Relaxed crystal structures

RbLaS4 (P4/nbm), relaxed in r2SCAN+rVV10:
{"group": "P4/nbm", "origin": 2, "cell": {"a": 6.139, "c": 8.289}, "sites": [["Rb", "2a", 0.25, 0.25, 0], ["La", "2b", 0.25, 0.25, 0.5], ["S", "8m", 0.129, 0.871, 0.2917]]}

RbTlS4 (P4/nbm), relaxed in r2SCAN+rVV10:
{"group": "P4/nbm", "origin": 2, "cell": {"a": 6.05, "c": 8.269}, "sites": [["Rb", "2a", 0.25, 0.25, 0], ["Tl", "2b", 0.25, 0.25, 0.5], ["S", "8m", 0.1324, 0.8676, 0.2872]]}

SnGeS4 (I-4), relaxed in r2SCAN+rVV10:
{"group": "I-4", "cell": {"a": 5.634, "c": 9.556}, "sites": [["Sn", "2a", 0, 0, 0], ["Ge", "2c", 0, 0.5, 0.25], ["S", "8g", 0.2479, 0.273, 0.1288]]}
